Relaxed structures from a DFT study of an O vacancy in amorphous In-Zn oxide (In:Zn = 1:2)

They can include metastable forms and reference structures, such as a clean host or a free molecule. Learned potentials proposed many of the starting structures, and made any amorphous part.

A periodic cell (In24O83Zn48, charge +2), relaxed in r2SCAN:
155
Lattice="12.443 0 0 0 12.443 0 0 0 12.443" pbc="T T T"
O 8.75 6.035 0.086
O 1.587 6.493 0.152
O 8.935 9.538 0.228
In 4.206 0.07 0.54
O 2.027 0.489 0.472
O 3.271 10.541 0.5
In 3.851 6.075 0.622
In 11.027 9.433 0.582
Zn 8.534 2.067 0.711
O 4.907 2.078 0.981
O 8.517 0.124 1.091
O 10.601 2.087 1.121
O 4.22 8.134 1.074
O 0.661 9.622 1.42
O 11.211 7.495 1.49
O 6.628 10.183 1.565
O 0.709 3.533 1.673
O 5.799 5.862 1.655
Zn 1.149 1.545 1.804
Zn 3.449 3.155 1.77
In 0.943 7.562 1.806
In 10.506 12.422 1.781
In 7.869 5.27 1.955
Zn 5.975 8.099 1.971
O 7.737 3.097 2.179
Zn 11.234 3.516 2.298
In 8.459 9.582 2.363
O 3.29 5.036 2.494
O 7.842 7.586 2.477
In 3.558 9.784 2.457
O 10.438 10.314 2.549
Zn 5.939 2.395 2.58
O 4.462 11.816 2.557
O 0.013 0.173 2.739
O 9.845 4.868 2.769
Zn 6.379 11.575 2.956
Zn 10.695 6.556 3.074
Zn 0.527 10.699 3.096
O 2.604 1.961 3.162
Zn 1.475 4.655 3.162
O 0.211 6.143 3.257
O 2.394 7.954 3.363
O 6.637 0.917 3.649
Zn 8.399 1.765 3.611
In 5.08 5.358 3.616
O 5.099 8.918 3.695
Zn 3.164 0.133 3.771
O 9.887 0.529 3.926
O 2.33 10.817 4.019
O 7.187 5.336 4.136
O 7.778 10.563 4.09
O 5.064 3.317 4.237
O 11.465 3.153 4.264
Zn 8.03 7.085 4.397
O 0.012 9.288 4.405
Zn 10.573 9.411 4.435
In 11.877 1.095 4.582
Zn 9.616 4.072 4.571
O 9.996 7.493 4.611
In 0.775 7.38 4.817
In 2.941 2.757 5.136
O 1.865 4.659 5.111
In 3.699 8.179 5.085
Zn 6.28 9.696 5.143
Zn 8.903 11.721 5.146
Zn 5.64 1.049 5.295
O 8.351 2.804 5.261
Zn 6.654 3.799 5.547
O 4.64 6.325 5.482
O 3.615 0.74 5.65
Zn 1.228 10.289 5.715
O 7.252 8.109 5.817
O 5.852 11.54 5.753
O 12.417 11.88 5.816
O 0.904 2.095 5.878
O 9.929 10.229 6.042
In 12.394 4.099 6.058
O 10.26 4.768 6.264
O 1.9 8.416 6.26
Zn 10.552 6.695 6.356
O 0.053 6.282 6.468
Zn 3.284 5.362 6.566
O 4.567 9.303 6.593
O 6.139 2.177 6.845
Zn 6.267 6.728 6.762
In 4.026 11.321 6.778
Zn 8.109 1.805 6.925
Zn 8.595 9.06 6.865
O 3.548 3.548 6.965
O 8.649 12.4 7.046
Zn 10.947 11.447 7.137
O 7.125 4.955 7.172
In 1.156 0.571 7.317
Zn 6.79 11.805 7.436
O 2.073 11.08 7.501
Zn 9.043 4.38 7.717
O 9.667 7.656 7.742
Zn 1.321 7.222 7.757
O 3.152 6.612 8.089
O 11.696 0.494 8.226
In 4.389 2.083 8.168
O 12.155 3.61 8.199
O 7.515 10.13 8.153
O 5.086 0.026 8.283
Zn 4.275 8.332 8.283
O 8.927 2.582 8.484
Zn 10.836 2.2 8.636
O 6.005 7.454 8.57
O 2.36 1.582 8.707
Zn 6.235 4.399 8.765
Zn 8.41 6.657 8.997
Zn 8.862 11.271 8.965
O 10.694 10.556 9.081
Zn 1.359 3.112 9.222
O 0.049 7.283 9.2
O 9.777 5.223 9.412
Zn 2.23 10.401 9.387
In 11.843 5.263 9.538
In 10.671 8.482 9.479
Zn 6.907 9.012 9.537
O 4.169 9.896 9.548
O 4.707 3.684 9.638
Zn 3.365 5.443 9.698
O 1.521 4.908 9.985
O 7.192 5.473 10.037
O 8.699 8.21 10.143
Zn 5.005 11.886 10.063
Zn 8.551 1.588 10.258
O 1.19 11.824 10.345
In 11.555 12.12 10.289
O 8.052 12.169 10.408
O 10.554 1.483 10.498
Zn 5.858 6.71 10.494
O 4.049 1.023 10.948
Zn 2.094 1.088 10.906
O 4.054 6.682 11.034
Zn 0.919 7.643 11.043
O 1.927 9.24 10.957
O 0.761 2.508 11.115
Zn 8.639 4.652 11.061
O 6.302 8.477 11.33
O 11.406 8.072 11.419
Zn 4.564 2.834 11.484
O 8.084 2.913 11.525
In 4.234 9.163 11.608
O 11.548 4.749 11.658
O 5.539 11.292 11.749
Zn 11.345 2.614 11.835
Zn 8.14 7.856 11.989
In 1.22 4.367 12.127
In 1.32 10.94 12.316
In 7.55 11.178 12.254
O 11.541 11.421 12.348
O 3.306 4.065 12.387
Zn 10.713 6.358 12.424

A periodic cell (In24O83Zn48, charge +2), relaxed in HSE06:
155
Lattice="12.443 0 0 0 12.443 0 0 0 12.443" pbc="T T T"
O 8.744 6.04 0.102
O 1.583 6.5 0.159
O 8.937 9.55 0.228
In 4.207 0.068 0.536
O 2.022 0.459 0.494
O 3.284 10.53 0.48
In 3.858 6.074 0.633
In 11.021 9.435 0.581
Zn 8.556 2.077 0.723
O 4.892 2.077 0.986
O 8.535 0.128 1.101
O 10.622 2.078 1.132
O 4.216 8.129 1.071
O 0.66 9.62 1.411
O 11.223 7.503 1.483
O 6.638 10.194 1.556
O 0.716 3.541 1.671
O 5.802 5.862 1.667
Zn 1.143 1.539 1.811
Zn 3.449 3.163 1.775
In 0.946 7.57 1.8
In 10.505 12.419 1.795
In 7.868 5.274 1.971
Zn 5.971 8.117 1.974
O 7.744 3.107 2.179
Zn 11.239 3.513 2.31
In 8.453 9.596 2.353
In 3.556 9.79 2.443
O 3.299 5.046 2.497
O 7.84 7.607 2.474
O 10.424 10.312 2.543
O 4.457 11.809 2.538
Zn 5.95 2.392 2.571
O 12.44 0.178 2.75
O 9.846 4.874 2.776
Zn 6.372 11.572 2.956
Zn 10.704 6.559 3.065
Zn 0.525 10.699 3.085
O 2.597 1.966 3.166
Zn 1.482 4.671 3.163
O 0.226 6.167 3.255
O 2.384 7.974 3.357
O 6.633 0.913 3.647
Zn 8.391 1.758 3.623
In 5.085 5.351 3.616
O 5.078 8.933 3.69
Zn 3.167 0.132 3.754
O 9.887 0.526 3.939
O 2.327 10.818 3.993
O 7.183 5.353 4.133
O 7.774 10.553 4.085
O 5.071 3.325 4.223
O 11.466 3.141 4.273
Zn 8.03 7.104 4.388
O 0.004 9.303 4.407
Zn 10.566 9.409 4.437
In 11.87 1.089 4.588
Zn 9.625 4.073 4.58
O 10.002 7.49 4.607
In 0.766 7.409 4.804
In 2.925 2.741 5.135
O 1.854 4.626 5.112
In 3.69 8.184 5.073
Zn 6.271 9.693 5.138
Zn 8.893 11.711 5.151
Zn 5.639 1.047 5.296
O 8.354 2.808 5.263
Zn 6.655 3.793 5.549
O 4.625 6.335 5.461
O 3.616 0.735 5.629
Zn 1.239 10.3 5.7
O 7.248 8.111 5.819
O 5.842 11.535 5.756
O 12.42 11.888 5.819
O 0.89 2.085 5.884
O 9.924 10.228 6.045
In 12.395 4.094 6.056
O 1.895 8.418 6.244
O 10.281 4.764 6.269
O 0.061 6.286 6.434
Zn 10.557 6.693 6.354
Zn 3.286 5.353 6.552
O 4.533 9.316 6.58
Zn 6.27 6.721 6.756
In 4.023 11.335 6.773
Zn 8.11 1.803 6.928
O 6.141 2.165 6.851
O 3.579 3.539 6.93
Zn 8.594 9.052 6.874
O 8.627 12.393 7.049
Zn 10.971 11.42 7.137
O 7.135 4.954 7.179
In 1.15 0.573 7.322
Zn 6.773 11.794 7.438
O 2.081 11.096 7.495
Zn 9.063 4.365 7.718
Zn 1.3 7.213 7.739
O 9.673 7.651 7.747
O 3.133 6.607 8.075
O 11.706 0.469 8.235
In 4.382 2.085 8.153
O 12.161 3.619 8.201
O 7.512 10.128 8.16
O 5.067 0.028 8.284
Zn 4.27 8.341 8.267
O 8.957 2.567 8.474
Zn 10.863 2.182 8.637
O 5.986 7.453 8.564
O 2.357 1.594 8.683
Zn 6.247 4.386 8.774
Zn 8.864 11.27 8.947
Zn 8.422 6.641 9.011
O 10.7 10.539 9.083
Zn 1.355 3.109 9.239
O 0.027 7.267 9.195
O 9.781 5.217 9.416
Zn 2.229 10.416 9.393
In 10.66 8.475 9.48
Zn 6.904 8.998 9.533
O 4.716 3.654 9.623
In 11.839 5.254 9.55
O 4.158 9.893 9.568
Zn 3.335 5.479 9.704
O 1.511 4.911 9.996
O 7.184 5.471 10.044
O 8.695 8.2 10.141
Zn 4.972 11.895 10.073
Zn 8.595 1.584 10.26
In 11.548 12.094 10.295
O 1.178 11.819 10.359
O 8.125 12.16 10.428
O 10.6 1.472 10.5
Zn 5.855 6.721 10.488
Zn 2.071 1.076 10.936
O 4.016 1.018 10.966
O 4.057 6.677 11.049
Zn 0.899 7.65 11.042
O 1.915 9.239 10.956
O 0.783 2.526 11.137
Zn 8.623 4.659 11.078
O 6.288 8.48 11.328
O 11.392 8.082 11.413
Zn 4.544 2.833 11.479
O 8.126 2.904 11.526
In 4.22 9.138 11.604
O 11.559 4.757 11.659
Zn 11.364 2.607 11.846
O 5.574 11.351 11.754
Zn 8.138 7.872 11.991
In 1.225 4.383 12.136
In 1.327 10.927 12.317
In 7.568 11.203 12.257
O 11.547 11.404 12.346
O 3.305 4.081 12.392
Zn 10.708 6.363 12.424

A periodic cell (In24O83Zn48, charge +2), relaxed in r2SCAN:
155
Lattice="12.443 0 0 0 12.443 0 0 0 12.443" pbc="T T T"
Zn 10.741 6.404 0.01
O 11.564 11.405 0.007
O 8.781 6.146 0.098
O 1.587 6.485 0.158
O 8.972 9.638 0.239
O 1.837 0.621 0.348
Zn 7.815 2.109 0.418
O 3.401 10.633 0.391
In 3.82 5.942 0.591
In 3.929 0.234 0.744
In 11.035 9.443 0.667
O 8.612 0.426 1.145
O 4.834 2.115 1.147
O 3.985 8.063 1.135
O 11.28 1.952 1.309
O 6.611 10.683 1.317
O 11.29 7.514 1.528
Zn 5.971 7.861 1.455
O 0.781 9.629 1.476
O 5.769 5.8 1.58
O 0.858 3.652 1.703
Zn 0.858 1.533 1.774
Zn 3.253 3.119 1.798
In 10.558 0.003 1.856
In 7.877 5.289 1.915
In 1.014 7.552 1.853
O 7.578 3.148 2.047
In 8.255 9.71 2.269
Zn 11.342 3.567 2.376
O 7.706 7.7 2.387
In 3.61 9.8 2.437
O 3.302 5.041 2.496
O 10.309 10.319 2.565
O 4.327 11.861 2.638
O 9.861 4.847 2.742
Zn 5.799 2.56 2.766
O 0.069 0.044 2.91
Zn 6.303 11.795 2.859
Zn 10.688 6.567 3.081
O 2.487 1.883 3.226
Zn 1.523 4.748 3.231
Zn 0.614 10.639 3.193
O 0.186 6.144 3.315
Zn 8.371 1.813 3.457
O 2.363 7.894 3.47
In 5.046 5.476 3.623
O 6.571 1.04 3.705
O 5.066 8.984 3.712
O 9.884 0.621 3.889
Zn 3.077 0.089 3.965
O 7.634 10.703 3.978
O 7.151 5.421 4.062
O 2.392 10.712 4.18
O 11.479 3.139 4.319
Zn 7.938 7.211 4.306
O 4.965 3.467 4.386
Zn 10.507 9.445 4.391
O 12.401 9.301 4.47
Zn 9.606 4.092 4.563
O 9.917 7.508 4.565
In 11.872 1.037 4.685
In 0.739 7.423 4.864
Zn 8.841 11.791 5.024
O 8.282 2.866 5.149
In 3.67 8.316 5.124
Zn 6.255 9.793 5.095
In 2.838 2.697 5.198
O 1.86 4.624 5.158
Zn 5.698 1.052 5.413
O 4.598 6.394 5.528
Zn 6.653 3.901 5.559
O 3.683 0.801 5.79
O 7.199 8.183 5.78
Zn 1.167 10.288 5.846
O 5.865 11.563 5.885
O 0.868 2.033 6.018
In 12.319 4.137 6.025
O 9.809 10.285 5.95
O 12.345 11.829 5.966
O 10.186 4.794 6.269
Zn 10.455 6.728 6.323
O 1.874 8.411 6.359
Zn 3.291 5.328 6.514
O 12.424 6.305 6.465
O 4.555 9.266 6.739
O 8.694 0.139 6.825
Zn 6.262 6.831 6.778
Zn 8.246 1.98 6.89
O 6.171 2.312 6.898
Zn 8.55 9.129 6.853
In 4.122 11.317 6.999
O 3.206 3.52 7.204
O 7.115 5.053 7.197
Zn 10.613 11.489 7.257
In 0.997 0.461 7.496
Zn 6.991 11.922 7.479
O 2.135 11.078 7.598
O 9.581 7.682 7.721
Zn 9.067 4.549 7.838
Zn 1.289 7.155 7.768
In 4.42 2.042 8.14
O 12.218 3.673 8.114
O 7.532 10.198 8.121
O 3.093 6.425 8.152
O 11.498 0.477 8.288
Zn 4.151 8.079 8.266
O 5.224 0.089 8.423
Zn 1.669 3.296 8.54
O 9.045 2.671 8.557
O 6.088 7.534 8.686
O 2.335 1.505 8.823
Zn 10.971 2.26 8.832
Zn 6.256 4.383 8.775
Zn 8.163 6.946 8.996
O 10.714 10.426 9.091
O 0.106 7.164 9.276
O 9.843 5.471 9.43
In 10.697 8.363 9.448
Zn 6.246 9.463 9.399
Zn 2.252 10.335 9.434
O 4.738 3.616 9.643
In 11.892 5.151 9.597
O 4.185 9.565 9.587
Zn 8.735 10.625 9.58
Zn 3.379 5.234 9.779
O 1.533 4.562 10.059
O 7.22 5.452 10.062
O 8.663 8.488 10.119
Zn 8.414 1.717 10.209
O 1.094 11.713 10.317
Zn 5.627 0.063 10.364
In 11.357 12.156 10.373
O 11.808 1.833 10.584
Zn 5.915 6.714 10.611
O 6.667 10.937 10.634
O 9.169 12.321 10.559
Zn 2.103 0.912 10.705
Zn 8.779 4.82 11.027
O 4.035 6.586 11.018
O 1.914 9.195 11.026
O 4.032 0.855 11.149
Zn 0.852 7.63 11.097
O 6.692 1.612 11.217
O 11.376 8.081 11.447
Zn 4.848 2.676 11.526
O 9.05 3.03 11.612
In 4.03 8.913 11.616
O 11.609 4.766 11.724
Zn 8.166 8.005 11.929
O 6.184 8.16 11.887
Zn 10.906 2.704 12.008
In 1.212 4.397 12.185
In 7.87 11.468 12.223
O 3.281 3.939 12.343
In 1.303 10.95 12.316

A periodic cell (In24O83Zn48, charge +2), relaxed in HSE06:
155
Lattice="12.443 0 0 0 12.443 0 0 0 12.443" pbc="T T T"
Zn 10.742 6.412 0.011
O 11.569 11.397 0.003
O 8.781 6.141 0.118
O 1.588 6.505 0.169
O 8.979 9.644 0.24
O 1.839 0.605 0.355
Zn 7.832 2.11 0.415
O 3.386 10.622 0.407
In 3.827 5.949 0.605
In 3.915 0.225 0.747
In 11.031 9.448 0.667
O 8.639 0.426 1.122
O 3.994 8.065 1.138
O 4.802 2.108 1.151
O 11.284 1.956 1.315
O 6.638 10.709 1.308
Zn 5.977 7.855 1.441
O 11.295 7.525 1.525
O 0.765 9.63 1.466
O 5.774 5.802 1.587
O 0.873 3.661 1.696
Zn 0.852 1.529 1.769
Zn 3.235 3.13 1.794
In 10.56 0.01 1.86
In 7.876 5.28 1.925
In 1.008 7.567 1.852
O 7.572 3.152 2.039
In 8.254 9.729 2.261
Zn 11.353 3.564 2.391
O 7.706 7.731 2.38
In 3.601 9.799 2.446
O 3.313 5.053 2.499
O 10.3 10.327 2.558
O 4.325 11.854 2.625
O 9.86 4.846 2.748
Zn 5.796 2.551 2.755
O 0.053 0.052 2.914
Zn 6.297 11.79 2.864
Zn 10.694 6.565 3.072
O 2.478 1.892 3.235
Zn 1.534 4.765 3.234
Zn 0.601 10.641 3.184
O 0.2 6.164 3.309
Zn 8.361 1.814 3.469
O 2.353 7.916 3.464
In 5.055 5.465 3.623
O 6.567 1.04 3.704
O 5.037 9 3.728
Zn 3.077 0.094 3.949
O 9.886 0.625 3.889
O 7.151 5.436 4.046
O 7.631 10.697 3.975
O 2.375 10.725 4.153
O 11.486 3.134 4.331
Zn 7.939 7.228 4.292
O 4.974 3.472 4.378
Zn 10.503 9.441 4.39
O 12.394 9.307 4.471
Zn 9.616 4.094 4.575
O 9.921 7.503 4.56
In 11.869 1.035 4.684
In 0.735 7.443 4.853
Zn 8.842 11.786 5.022
In 3.664 8.306 5.127
Zn 6.249 9.789 5.092
In 2.815 2.683 5.205
O 8.285 2.872 5.15
O 1.852 4.602 5.161
Zn 5.687 1.051 5.41
O 4.589 6.39 5.514
Zn 6.651 3.893 5.562
O 3.675 0.799 5.775
O 7.2 8.182 5.779
Zn 1.174 10.295 5.831
O 9.805 10.282 5.95
O 5.85 11.559 5.886
O 0.856 2.025 6.023
In 12.321 4.137 6.029
O 12.348 11.837 5.961
O 10.204 4.792 6.276
Zn 10.46 6.727 6.32
O 1.869 8.409 6.344
O 12.432 6.308 6.436
Zn 3.288 5.319 6.512
O 4.526 9.273 6.738
O 8.679 0.134 6.821
Zn 6.268 6.824 6.77
Zn 8.237 1.972 6.889
O 6.163 2.303 6.9
Zn 8.554 9.119 6.861
In 4.119 11.322 6.995
O 3.204 3.506 7.194
O 7.119 5.048 7.201
Zn 10.621 11.477 7.258
In 0.999 0.456 7.488
Zn 6.983 11.896 7.468
O 2.143 11.089 7.597
O 9.59 7.673 7.73
Zn 9.085 4.536 7.843
Zn 1.278 7.146 7.756
In 4.417 2.044 8.131
O 12.222 3.685 8.115
O 3.083 6.424 8.148
O 7.532 10.187 8.13
O 11.517 0.458 8.291
Zn 4.156 8.081 8.268
O 5.205 0.095 8.418
O 9.051 2.659 8.549
Zn 1.669 3.29 8.547
O 6.084 7.528 8.68
O 2.332 1.497 8.815
Zn 10.983 2.244 8.819
Zn 6.267 4.379 8.787
Zn 8.165 6.941 9.004
O 10.715 10.412 9.098
O 0.093 7.157 9.273
O 9.854 5.458 9.437
Zn 6.248 9.462 9.421
Zn 2.265 10.345 9.443
In 10.692 8.358 9.454
O 4.735 3.605 9.629
In 11.897 5.148 9.605
O 4.189 9.552 9.613
Zn 8.738 10.62 9.584
Zn 3.37 5.24 9.79
O 1.529 4.558 10.068
O 7.218 5.456 10.07
O 8.67 8.475 10.126
Zn 8.434 1.715 10.219
O 1.095 11.704 10.331
Zn 5.64 0.074 10.356
In 11.36 12.148 10.373
O 11.784 1.813 10.578
Zn 5.909 6.724 10.607
O 6.695 10.956 10.632
O 9.184 12.315 10.558
Zn 2.118 0.892 10.697
Zn 8.78 4.828 11.035
O 4.036 6.581 11.035
O 1.916 9.197 11.032
Zn 0.842 7.645 11.096
O 4.037 0.836 11.164
O 6.697 1.623 11.213
O 11.37 8.089 11.445
Zn 4.846 2.663 11.529
O 9.058 3.035 11.614
In 4.012 8.905 11.63
O 11.627 4.776 11.724
Zn 8.167 8.011 11.939
O 6.182 8.172 11.878
Zn 10.912 2.698 12.006
In 1.221 4.432 12.195
In 7.891 11.47 12.219
O 3.278 3.965 12.345
In 1.299 10.947 12.32

A periodic cell (In24O83Zn48, charge +2), relaxed in r2SCAN:
155
Lattice="12.443 0 0 0 12.443 0 0 0 12.443" pbc="T T T"
Zn 10.744 6.434 0.011
O 11.574 11.439 0
O 8.795 6.072 0.137
O 1.553 6.552 0.172
O 8.933 9.676 0.213
O 1.803 0.694 0.346
O 3.44 10.793 0.39
Zn 7.85 1.972 0.509
In 3.78 6.124 0.564
In 11.002 9.497 0.648
In 3.89 0.379 0.808
O 4.061 8.241 1.037
O 4.836 2.247 1.127
O 8.627 0.271 1.167
O 11.244 1.986 1.312
O 6.565 10.69 1.33
O 11.249 7.565 1.52
Zn 5.987 7.923 1.497
O 0.752 9.689 1.5
O 5.767 5.853 1.568
O 0.799 3.726 1.717
Zn 0.846 1.603 1.787
Zn 3.249 3.238 1.829
In 10.56 0.021 1.869
In 7.854 5.234 1.916
In 0.972 7.627 1.864
O 7.594 3.077 2.095
In 8.248 9.825 2.269
Zn 11.303 3.606 2.377
O 7.741 7.792 2.374
In 3.647 9.875 2.425
O 3.289 5.154 2.471
O 10.31 10.338 2.578
O 4.332 11.956 2.672
Zn 5.789 2.548 2.795
O 9.83 4.87 2.759
Zn 6.31 11.836 2.85
O 0.044 0.099 2.906
Zn 10.65 6.598 3.065
O 2.483 1.938 3.174
Zn 1.511 4.841 3.205
Zn 0.586 10.691 3.213
O 0.145 6.2 3.309
O 2.366 7.889 3.456
Zn 8.345 1.797 3.573
In 5.063 5.504 3.591
O 5.072 8.985 3.698
O 6.527 1.04 3.798
Zn 3.088 0.116 4.044
O 9.867 0.617 3.979
O 7.178 5.429 4.029
O 7.623 10.765 4.048
O 2.399 10.733 4.097
O 11.43 3.182 4.318
Zn 7.944 7.235 4.269
O 4.952 3.511 4.363
Zn 10.517 9.435 4.37
O 12.416 9.326 4.494
Zn 9.548 4.129 4.577
O 9.923 7.527 4.58
In 11.865 1.102 4.673
In 0.737 7.437 4.871
In 2.824 2.789 5.146
O 1.841 4.697 5.135
In 3.697 8.247 5.097
Zn 6.237 9.791 5.097
Zn 8.871 11.784 5.144
O 8.26 2.879 5.23
Zn 5.545 0.916 5.451
O 4.63 6.347 5.51
Zn 6.585 3.877 5.584
O 3.575 0.939 5.809
O 7.244 8.197 5.769
Zn 1.333 10.272 5.798
O 0.074 11.846 5.85
O 0.843 2.102 5.981
In 12.299 4.18 6.01
O 9.88 10.29 5.982
O 5.613 11.44 6.003
O 10.161 4.822 6.272
Zn 10.448 6.751 6.341
O 1.916 8.393 6.343
Zn 3.296 5.353 6.519
O 12.412 6.335 6.481
Zn 6.246 6.908 6.805
O 4.677 8.955 6.768
Zn 8.157 1.938 6.934
O 6.114 2.242 6.898
Zn 8.57 9.118 6.86
O 8.575 0.073 7.001
Zn 11.11 11.265 7.119
O 3.17 3.555 7.206
O 7.062 5.039 7.206
In 1.151 0.501 7.389
In 4.218 10.848 7.511
Zn 6.805 11.898 7.481
O 2.126 11.034 7.591
Zn 9.042 4.454 7.804
Zn 1.287 7.186 7.788
O 9.569 7.677 7.754
In 4.343 1.99 8.081
O 12.193 3.698 8.096
O 11.616 0.448 8.198
O 3.066 6.4 8.17
O 7.606 10.239 8.173
O 5.177 0.062 8.517
Zn 1.642 3.332 8.524
Zn 4.241 7.95 8.451
O 9.045 2.6 8.567
Zn 11.005 2.213 8.749
O 2.32 1.537 8.832
Zn 6.192 4.346 8.766
O 6.181 7.503 8.769
Zn 9.053 11.342 8.775
Zn 8.209 6.732 9.008
O 10.873 10.427 8.959
O 0.079 7.204 9.288
O 9.795 5.374 9.416
O 3.989 9.654 9.407
In 10.604 8.426 9.485
Zn 2.063 10.271 9.463
O 4.691 3.552 9.643
In 11.865 5.186 9.574
Zn 6.905 9.242 9.684
Zn 3.327 5.218 9.783
O 1.484 4.559 10.075
O 7.18 5.29 10.114
Zn 8.462 1.663 10.24
O 8.601 8.249 10.192
O 1.097 11.75 10.344
In 11.428 12.168 10.36
O 9.244 12.27 10.432
Zn 5.516 12.438 10.433
O 11.762 1.843 10.547
Zn 2.078 0.953 10.716
Zn 5.943 6.612 10.678
O 6.169 10.652 10.873
O 4.06 6.533 10.966
Zn 8.775 4.754 11.062
Zn 0.862 7.717 11.091
O 1.944 9.255 11.124
O 4.008 0.974 11.182
O 6.939 1.033 11.368
O 11.352 8.127 11.442
Zn 4.523 2.84 11.532
In 4.394 9.326 11.566
O 8.991 2.958 11.661
O 11.552 4.788 11.705
O 6.25 8.088 11.892
Zn 10.885 2.696 11.994
Zn 8.219 7.934 12.075
In 7.771 11.464 12.09
In 1.145 4.477 12.206
In 1.324 10.982 12.349
O 3.197 4.046 12.385

A periodic cell (In24O83Zn48, charge +2), relaxed in HSE06:
155
Lattice="12.443 0 0 0 12.443 0 0 0 12.443" pbc="T T T"
Zn 10.741 6.441 0.01
O 8.792 6.07 0.159
O 1.556 6.569 0.183
O 8.939 9.691 0.209
O 1.806 0.676 0.353
O 3.435 10.79 0.391
Zn 7.874 1.97 0.509
In 3.784 6.137 0.573
In 10.996 9.502 0.645
In 3.879 0.374 0.808
O 4.074 8.254 1.034
O 4.805 2.239 1.138
O 8.659 0.273 1.154
O 11.254 1.989 1.318
O 6.588 10.73 1.315
O 11.255 7.576 1.514
Zn 5.994 7.913 1.488
O 0.744 9.69 1.491
O 5.772 5.857 1.573
O 0.812 3.74 1.712
Zn 0.844 1.599 1.782
Zn 3.232 3.25 1.828
In 10.568 0.026 1.874
In 7.855 5.216 1.924
In 0.967 7.641 1.862
O 7.587 3.077 2.089
In 8.246 9.858 2.255
Zn 11.32 3.604 2.393
O 7.74 7.84 2.367
In 3.638 9.873 2.43
O 3.302 5.17 2.47
O 10.304 10.346 2.569
O 4.324 11.949 2.657
Zn 5.785 2.539 2.792
O 9.832 4.866 2.764
O 0.031 0.106 2.914
Zn 6.295 11.833 2.859
Zn 10.655 6.596 3.055
O 2.467 1.949 3.181
Zn 1.523 4.862 3.208
Zn 0.573 10.691 3.202
O 0.157 6.221 3.303
O 2.356 7.907 3.452
Zn 8.332 1.79 3.586
In 5.074 5.494 3.588
O 5.04 9.003 3.716
O 6.519 1.039 3.803
Zn 3.075 0.124 4.02
O 9.872 0.62 3.987
O 7.181 5.451 4.005
O 7.619 10.765 4.044
O 2.383 10.744 4.068
O 11.436 3.175 4.332
Zn 7.941 7.259 4.251
O 4.958 3.52 4.358
Zn 10.51 9.432 4.365
O 12.407 9.336 4.495
Zn 9.555 4.128 4.587
O 9.925 7.524 4.572
In 11.864 1.099 4.677
In 0.73 7.461 4.858
O 1.833 4.672 5.137
In 3.693 8.234 5.101
Zn 6.23 9.791 5.095
Zn 8.871 11.779 5.145
In 2.802 2.777 5.152
O 8.257 2.884 5.232
Zn 5.533 0.906 5.458
O 4.621 6.342 5.495
Zn 6.576 3.86 5.596
O 3.567 0.943 5.782
O 7.241 8.2 5.769
Zn 1.353 10.28 5.779
O 0.083 11.85 5.851
O 0.829 2.091 5.992
In 12.3 4.179 6.012
O 9.878 10.288 5.982
O 5.599 11.429 6.02
O 10.178 4.818 6.277
Zn 10.45 6.749 6.335
O 1.911 8.392 6.327
O 12.418 6.337 6.449
Zn 3.295 5.343 6.518
Zn 6.252 6.902 6.799
O 4.648 8.951 6.776
Zn 8.148 1.93 6.934
O 6.104 2.228 6.906
Zn 8.573 9.109 6.867
O 8.557 0.066 7.003
Zn 11.138 11.233 7.114
O 3.17 3.541 7.2
O 7.064 5.032 7.211
In 1.149 0.494 7.39
In 4.216 10.837 7.526
Zn 6.796 11.876 7.488
O 2.137 11.04 7.59
Zn 9.062 4.444 7.808
Zn 1.273 7.172 7.772
O 9.575 7.668 7.76
In 4.339 1.988 8.081
O 12.196 3.709 8.095
O 11.628 0.427 8.201
O 3.054 6.396 8.168
O 7.616 10.234 8.185
O 5.162 0.06 8.518
Zn 1.641 3.324 8.526
Zn 4.238 7.949 8.46
O 9.053 2.59 8.556
Zn 11.017 2.198 8.736
O 2.321 1.527 8.821
Zn 6.202 4.341 8.781
O 6.176 7.495 8.767
Zn 9.069 11.347 8.758
Zn 8.21 6.724 9.02
O 10.876 10.409 8.953
O 0.065 7.19 9.285
O 9.805 5.365 9.423
O 3.99 9.652 9.43
In 10.597 8.421 9.486
Zn 2.066 10.279 9.471
O 4.69 3.536 9.633
In 11.868 5.179 9.583
Zn 6.916 9.238 9.691
Zn 3.313 5.221 9.789
O 1.477 4.547 10.085
O 7.18 5.29 10.124
Zn 8.495 1.658 10.249
O 8.607 8.237 10.198
Zn 5.53 0.007 10.431
O 1.092 11.753 10.35
In 11.431 12.161 10.36
O 9.259 12.26 10.424
O 11.733 1.826 10.54
Zn 2.096 0.932 10.709
Zn 5.941 6.62 10.677
O 6.18 10.66 10.878
O 4.069 6.503 10.982
Zn 8.775 4.761 11.072
Zn 0.846 7.729 11.089
O 1.918 9.266 11.123
O 4.014 0.97 11.195
O 6.963 1.022 11.366
O 11.336 8.133 11.437
Zn 4.498 2.845 11.535
In 4.428 9.361 11.582
O 9.001 2.964 11.662
O 11.569 4.797 11.706
O 6.251 8.101 11.882
Zn 10.894 2.694 11.996
Zn 8.221 7.944 12.085
In 7.785 11.477 12.085
In 1.153 4.509 12.216
In 1.322 10.973 12.345
O 3.19 4.063 12.388
O 11.581 11.428 12.437
